Relaxed structures from a DFT study of the reaction Si2H6(g) → SiH3* + SiH3* (dissociative adsorption) at the two atoms of one dimer (bare Ge and bare Ge) on otherwise H-covered Si0.5Ge0.5(001)-2×1, strained to the lattice of Si (−2.0%)

They can include metastable forms and reference structures, such as a clean host or a free molecule. Learned potentials proposed many of the starting structures, and made any amorphous part.

A slab (Ge57H52Si57), relaxed in r2SCAN+rVV10 with the first 64 atoms held:
166
Lattice="15.3748 0 0 0 15.3748 0 0 0 27.5" pbc="T T F"
H 1.922 0.803 6.033
H 5.766 0.766 6
H 9.609 0.803 6.033
H 13.453 0.766 6
H 1.922 3.04 6.033
H 9.609 3.04 6.033
H 5.766 3.078 6
H 13.453 3.078 6
H 1.922 4.647 6.033
H 5.766 4.647 6.033
H 9.609 4.61 6
H 13.453 4.61 6
H 1.922 6.884 6.033
H 5.766 6.884 6.033
H 9.609 6.921 6
H 13.453 6.921 6
H 1.922 8.453 6
H 5.766 8.453 6
H 9.609 8.453 6
H 13.453 8.491 6.033
H 13.453 10.728 6.033
H 1.922 10.765 6
H 5.766 10.765 6
H 9.609 10.765 6
H 1.922 12.335 6.033
H 5.766 12.335 6.033
H 9.609 12.297 6
H 13.453 12.335 6.033
H 1.922 14.571 6.033
H 5.766 14.571 6.033
H 9.609 14.609 6
H 13.453 14.571 6.033
Si 1.922 1.922 7.018
Ge 5.766 1.922 7.018
Si 9.609 1.922 7.018
Ge 13.453 1.922 7.018
Si 1.922 5.766 7.018
Si 5.766 5.766 7.018
Ge 9.609 5.766 7.018
Ge 13.453 5.766 7.018
Ge 1.922 9.609 7.018
Ge 5.766 9.609 7.018
Ge 9.609 9.609 7.018
Si 13.453 9.609 7.018
Si 1.922 13.453 7.018
Si 5.766 13.453 7.018
Ge 9.609 13.453 7.018
Si 13.453 13.453 7.018
Si 0 1.922 8.424
Ge 3.844 1.922 8.424
Si 7.687 1.922 8.424
Ge 11.531 1.922 8.424
Ge 0 5.766 8.424
Si 3.844 5.766 8.424
Ge 7.687 5.766 8.424
Ge 11.531 5.766 8.424
Ge 0 9.609 8.424
Si 3.844 9.609 8.424
Si 7.687 9.609 8.424
Si 11.531 9.609 8.424
Ge 0 13.453 8.424
Ge 3.844 13.453 8.424
Si 7.687 13.453 8.424
Si 11.531 13.453 8.424
Si 7.681 0.001 9.782
Si 15.341 0.028 9.811
Ge 7.657 3.819 9.837
Si 11.58 3.844 9.829
Ge 15.323 3.814 9.84
Si 3.871 3.871 9.791
Si -0.001 7.688 9.817
Ge 3.851 7.69 9.818
Ge 7.679 7.714 9.848
Ge 11.544 7.718 9.843
Ge 3.858 11.498 9.839
Si 7.686 11.53 9.778
Si 11.536 11.531 9.779
Si 15.365 11.53 9.817
Ge 3.841 0 9.867
Ge 11.56 15.344 9.858
Si 1.897 7.713 11.143
Si 1.893 11.508 11.142
Si 9.606 11.538 11.102
Si 9.572 15.361 11.145
Si 1.868 0.02 11.154
Ge 1.953 3.824 11.156
Ge 9.644 3.817 11.174
Si 9.614 7.725 11.191
Si 13.489 0 11.289
Si 13.425 3.809 11.294
Ge 5.723 3.854 11.314
Ge 5.757 7.697 11.343
Ge 13.496 7.705 11.293
Ge 5.814 11.513 11.297
Ge 13.449 11.547 11.256
Ge 5.803 15.368 11.297
Si 1.926 1.898 12.513
Si 9.593 1.873 12.5
Ge 1.916 5.798 12.519
Si 1.912 9.611 12.48
Si 9.562 9.648 12.478
Ge 1.901 13.448 12.486
Si 9.581 13.44 12.452
Ge 9.583 5.797 12.554
Si 13.443 1.905 12.684
Ge 13.503 5.736 12.742
Si 13.506 9.629 12.705
Si 13.487 13.475 12.697
Ge 5.723 1.916 12.786
Ge 5.789 5.769 12.823
Ge 5.795 9.616 12.835
Ge 5.781 13.441 12.788
Ge 11.465 9.654 13.938
Ge 11.445 13.459 13.945
Ge 0.064 1.948 14.001
Si 3.684 1.903 14.043
Ge 11.442 1.911 13.995
Si 0.107 9.613 13.979
Si 3.691 9.603 14.009
Si 0.067 13.421 14.009
Si 3.717 13.442 14.028
Si 7.839 13.426 14.019
Ge 7.798 1.892 14.062
Ge 11.484 5.708 14.1
Si 0.117 5.777 14.067
Ge 3.734 5.803 14.121
Si 7.853 9.557 14.088
Ge 7.803 5.884 14.202
Ge 10.544 7.716 15.053
Si 0.644 11.515 15.235
Ge 3.087 3.81 15.342
Si 10.843 3.786 15.318
Si 0.654 3.862 15.292
Si 0.673 7.724 15.252
Si 3.075 7.755 15.305
Ge 3.085 11.522 15.28
Si 8.384 11.517 15.251
Ge 10.816 11.546 15.286
Ge 0.639 15.342 15.294
Si 8.394 15.312 15.284
Ge 3.126 15.35 15.311
Ge 10.824 15.352 15.308
Ge 8.414 3.837 15.372
Ge 8.136 7.8 15.783
H 0.096 7.772 16.63
H 0.071 11.489 16.613
H 7.848 11.55 16.644
H 11.461 3.726 16.678
H 0.07 3.831 16.665
H 3.592 7.823 16.703
H 11.701 8.061 16.68
H 3.638 11.505 16.712
H 11.45 11.535 16.686
H 7.832 15.287 16.667
H 11.434 15.32 16.717
H 0.054 15.356 16.715
H 3.684 15.352 16.741
H 7.886 3.743 16.813
H 3.642 3.761 16.773
H 13.143 6.184 17.115
Si 12.229 7.142 17.781
H 9.555 5.434 17.909
H 12.997 8.056 18.665
Si 10.418 6.151 18.875
H 9.642 7.209 19.565
H 10.951 5.193 19.878

A slab (Ge57H52Si57), relaxed in r2SCAN+rVV10 with the first 64 atoms held:
166
Lattice="15.3748 0 0 0 15.3748 0 0 0 27.5" pbc="T T F"
H 1.922 0.803 6.033
H 5.766 0.766 6
H 9.609 0.803 6.033
H 13.453 0.766 6
H 1.922 3.04 6.033
H 9.609 3.04 6.033
H 5.766 3.078 6
H 13.453 3.078 6
H 1.922 4.647 6.033
H 5.766 4.647 6.033
H 9.609 4.61 6
H 13.453 4.61 6
H 1.922 6.884 6.033
H 5.766 6.884 6.033
H 9.609 6.921 6
H 13.453 6.921 6
H 1.922 8.453 6
H 5.766 8.453 6
H 9.609 8.453 6
H 13.453 8.491 6.033
H 13.453 10.728 6.033
H 1.922 10.765 6
H 5.766 10.765 6
H 9.609 10.765 6
H 1.922 12.335 6.033
H 5.766 12.335 6.033
H 9.609 12.297 6
H 13.453 12.335 6.033
H 1.922 14.571 6.033
H 5.766 14.571 6.033
H 9.609 14.609 6
H 13.453 14.571 6.033
Si 1.922 1.922 7.018
Ge 5.766 1.922 7.018
Si 9.609 1.922 7.018
Ge 13.453 1.922 7.018
Si 1.922 5.766 7.018
Si 5.766 5.766 7.018
Ge 9.609 5.766 7.018
Ge 13.453 5.766 7.018
Ge 1.922 9.609 7.018
Ge 5.766 9.609 7.018
Ge 9.609 9.609 7.018
Si 13.453 9.609 7.018
Si 1.922 13.453 7.018
Si 5.766 13.453 7.018
Ge 9.609 13.453 7.018
Si 13.453 13.453 7.018
Si 0 1.922 8.424
Ge 3.844 1.922 8.424
Si 7.687 1.922 8.424
Ge 11.531 1.922 8.424
Ge 0 5.766 8.424
Si 3.844 5.766 8.424
Ge 7.687 5.766 8.424
Ge 11.531 5.766 8.424
Ge 0 9.609 8.424
Si 3.844 9.609 8.424
Si 7.687 9.609 8.424
Si 11.531 9.609 8.424
Ge 0 13.453 8.424
Ge 3.844 13.453 8.424
Si 7.687 13.453 8.424
Si 11.531 13.453 8.424
Si 7.683 0.001 9.781
Si 15.34 0.028 9.812
Ge 7.665 3.82 9.838
Si 11.583 3.845 9.831
Ge 15.321 3.814 9.843
Si 3.872 3.869 9.788
Ge 3.849 7.69 9.817
Ge 7.681 7.713 9.847
Ge 11.545 7.718 9.845
Si 15.372 7.687 9.819
Ge 3.854 11.499 9.837
Si 7.685 11.532 9.775
Si 11.536 11.531 9.78
Si 15.361 11.529 9.819
Ge 3.842 -0.001 9.865
Ge 11.56 15.344 9.859
Si 1.895 7.71 11.144
Si 1.889 11.505 11.142
Si 9.603 11.543 11.099
Si 9.573 15.366 11.147
Si 1.869 0.016 11.152
Ge 1.955 3.82 11.153
Ge 9.652 3.826 11.182
Si 9.616 7.728 11.192
Si 13.489 0 11.293
Ge 5.726 3.848 11.305
Si 13.425 3.812 11.302
Ge 5.757 7.698 11.336
Ge 13.496 7.703 11.3
Ge 5.812 11.517 11.289
Ge 13.446 11.542 11.263
Ge 5.805 15.367 11.293
Si 1.93 1.893 12.509
Si 9.595 1.879 12.504
Ge 1.919 5.793 12.518
Si 1.907 9.609 12.481
Si 9.556 9.654 12.472
Ge 1.9 13.445 12.487
Si 9.581 13.443 12.452
Ge 9.599 5.808 12.567
Si 13.444 1.906 12.689
Si 13.498 9.624 12.717
Si 13.486 13.473 12.7
Ge 5.73 1.914 12.78
Ge 13.502 5.738 12.76
Ge 5.792 5.764 12.804
Ge 5.791 9.622 12.821
Ge 5.781 13.441 12.784
Ge 11.447 9.646 13.942
Ge 11.443 13.46 13.948
Ge 0.071 1.943 13.998
Si 3.693 1.896 14.034
Ge 11.442 1.916 14.002
Si 0.106 9.607 13.988
Si 3.694 9.605 14
Si 0.067 13.417 14.011
Si 3.718 13.438 14.026
Si 7.837 13.428 14.017
Ge 7.798 1.895 14.066
Ge 11.492 5.722 14.143
Si 0.127 5.767 14.075
Ge 3.747 5.796 14.107
Si 7.841 9.561 14.075
Ge 7.796 5.881 14.187
Ge 10.503 7.724 15.072
Si 0.706 7.715 15.245
Si 0.647 11.511 15.238
Si 8.374 11.516 15.247
Si 0.679 3.848 15.292
Ge 3.108 3.804 15.332
Si 10.836 3.788 15.33
Si 3.102 7.75 15.292
Ge 3.088 11.518 15.279
Ge 10.806 11.545 15.283
Ge 0.644 15.338 15.295
Ge 3.132 15.348 15.308
Si 8.392 15.313 15.285
Ge 10.822 15.354 15.31
Ge 8.409 3.846 15.373
Ge 8.089 7.798 15.766
H 0.169 7.76 16.639
H 0.077 11.488 16.619
H 7.838 11.547 16.64
H 11.436 3.722 16.695
H 0.119 3.796 16.673
H 13.637 5.566 16.7
H 3.617 7.818 16.691
H 3.644 11.5 16.71
H 11.434 11.529 16.687
H 7.828 15.286 16.666
H 11.431 15.321 16.72
H 0.061 15.358 16.716
H 3.693 15.351 16.737
H 3.666 3.756 16.762
H 7.884 3.769 16.816
H 13.357 9.215 16.756
H 11.222 8.114 16.926
Si 12.55 8.346 17.644
Si 13.435 6.218 18.017
H 12.448 5.438 18.807
H 14.72 6.291 18.754
H 12.189 9.074 18.886

A slab (Ge57H52Si57), relaxed in r2SCAN+rVV10 with the first 64 atoms held:
166
Lattice="15.3748 0 0 0 15.3748 0 0 0 27.5" pbc="T T F"
H 1.922 0.803 6.033
H 5.766 0.766 6
H 9.609 0.803 6.033
H 13.453 0.766 6
H 1.922 3.04 6.033
H 9.609 3.04 6.033
H 5.766 3.078 6
H 13.453 3.078 6
H 1.922 4.647 6.033
H 5.766 4.647 6.033
H 9.609 4.61 6
H 13.453 4.61 6
H 1.922 6.884 6.033
H 5.766 6.884 6.033
H 9.609 6.921 6
H 13.453 6.921 6
H 1.922 8.453 6
H 5.766 8.453 6
H 9.609 8.453 6
H 13.453 8.491 6.033
H 13.453 10.728 6.033
H 1.922 10.765 6
H 5.766 10.765 6
H 9.609 10.765 6
H 1.922 12.335 6.033
H 5.766 12.335 6.033
H 9.609 12.297 6
H 13.453 12.335 6.033
H 1.922 14.571 6.033
H 5.766 14.571 6.033
H 9.609 14.609 6
H 13.453 14.571 6.033
Si 1.922 1.922 7.018
Ge 5.766 1.922 7.018
Si 9.609 1.922 7.018
Ge 13.453 1.922 7.018
Si 1.922 5.766 7.018
Si 5.766 5.766 7.018
Ge 9.609 5.766 7.018
Ge 13.453 5.766 7.018
Ge 1.922 9.609 7.018
Ge 5.766 9.609 7.018
Ge 9.609 9.609 7.018
Si 13.453 9.609 7.018
Si 1.922 13.453 7.018
Si 5.766 13.453 7.018
Ge 9.609 13.453 7.018
Si 13.453 13.453 7.018
Si 0 1.922 8.424
Ge 3.844 1.922 8.424
Si 7.687 1.922 8.424
Ge 11.531 1.922 8.424
Ge 0 5.766 8.424
Si 3.844 5.766 8.424
Ge 7.687 5.766 8.424
Ge 11.531 5.766 8.424
Ge 0 9.609 8.424
Si 3.844 9.609 8.424
Si 7.687 9.609 8.424
Si 11.531 9.609 8.424
Ge 0 13.453 8.424
Ge 3.844 13.453 8.424
Si 7.687 13.453 8.424
Si 11.531 13.453 8.424
Si 7.68 0.001 9.781
Si 15.341 0.029 9.811
Ge 7.658 3.819 9.837
Si 11.58 3.844 9.829
Ge 15.323 3.813 9.84
Si 3.871 3.87 9.789
Si -0.001 7.688 9.818
Ge 3.852 7.69 9.818
Ge 7.681 7.714 9.85
Ge 11.543 7.718 9.844
Ge 3.857 11.498 9.838
Si 7.686 11.529 9.779
Si 11.536 11.531 9.779
Si 15.364 11.53 9.817
Ge 3.841 0 9.866
Ge 11.56 15.344 9.858
Si 1.897 7.713 11.142
Si 1.892 11.507 11.142
Si 9.605 11.536 11.103
Si 9.571 15.363 11.143
Si 1.868 0.02 11.153
Ge 1.954 3.823 11.154
Ge 9.645 3.82 11.175
Si 9.616 7.726 11.196
Si 13.49 0.001 11.288
Si 13.425 3.808 11.293
Ge 5.723 3.852 11.311
Ge 5.758 7.697 11.343
Ge 13.495 7.706 11.295
Ge 5.813 11.512 11.296
Ge 13.449 11.545 11.256
Ge 5.803 15.367 11.296
Si 9.578 13.441 12.447
Si 1.926 1.897 12.512
Si 9.594 1.875 12.499
Ge 1.919 5.797 12.516
Si 1.912 9.61 12.48
Si 9.568 9.649 12.485
Ge 1.9 13.447 12.486
Ge 9.587 5.799 12.56
Si 13.443 1.905 12.684
Ge 13.505 5.734 12.742
Si 13.505 9.629 12.709
Si 13.488 13.475 12.693
Ge 5.724 1.916 12.784
Ge 5.788 5.766 12.818
Ge 5.795 9.618 12.835
Ge 5.781 13.44 12.787
Ge 11.444 13.463 13.934
Ge 0.065 1.948 14
Si 3.685 1.902 14.042
Ge 11.441 1.913 13.996
Si 0.109 9.611 13.98
Si 3.691 9.602 14.009
Ge 11.469 9.654 13.954
Si 0.067 13.42 14.008
Si 3.717 13.441 14.028
Si 7.839 13.425 14.019
Ge 7.798 1.89 14.059
Ge 11.491 5.701 14.109
Si 0.121 5.775 14.062
Ge 3.736 5.803 14.119
Si 7.853 9.559 14.09
Ge 7.798 5.876 14.197
Ge 10.556 7.708 15.061
Si 0.644 11.514 15.234
Ge 3.088 3.81 15.34
Si 10.842 3.784 15.327
Si 0.655 3.862 15.29
Si 0.672 7.72 15.253
Si 3.075 7.753 15.305
Ge 3.084 11.521 15.28
Si 8.388 11.519 15.255
Ge 10.821 11.559 15.284
Ge 0.639 15.341 15.294
Ge 3.126 15.35 15.31
Si 8.395 15.312 15.282
Ge 10.825 15.351 15.304
Ge 8.413 3.833 15.373
Ge 8.14 7.792 15.765
H 0.088 7.76 16.628
H 0.071 11.49 16.613
H 7.854 11.554 16.649
H 11.457 3.728 16.686
H 0.069 3.834 16.663
H 3.595 7.819 16.703
H 3.638 11.505 16.712
H 11.462 11.58 16.68
H 7.833 15.288 16.665
H 11.437 15.312 16.712
H 0.055 15.356 16.715
H 3.684 15.351 16.74
H 7.877 3.735 16.81
H 3.643 3.761 16.771
H 11.607 7.837 16.767
H 9.533 5.472 17.856
H 10.305 9.486 17.946
Si 11.057 8.228 18.147
H 12.284 8.5 18.944
Si 9.782 6.436 18.953
H 8.502 6.926 19.513
H 10.558 5.759 20.025
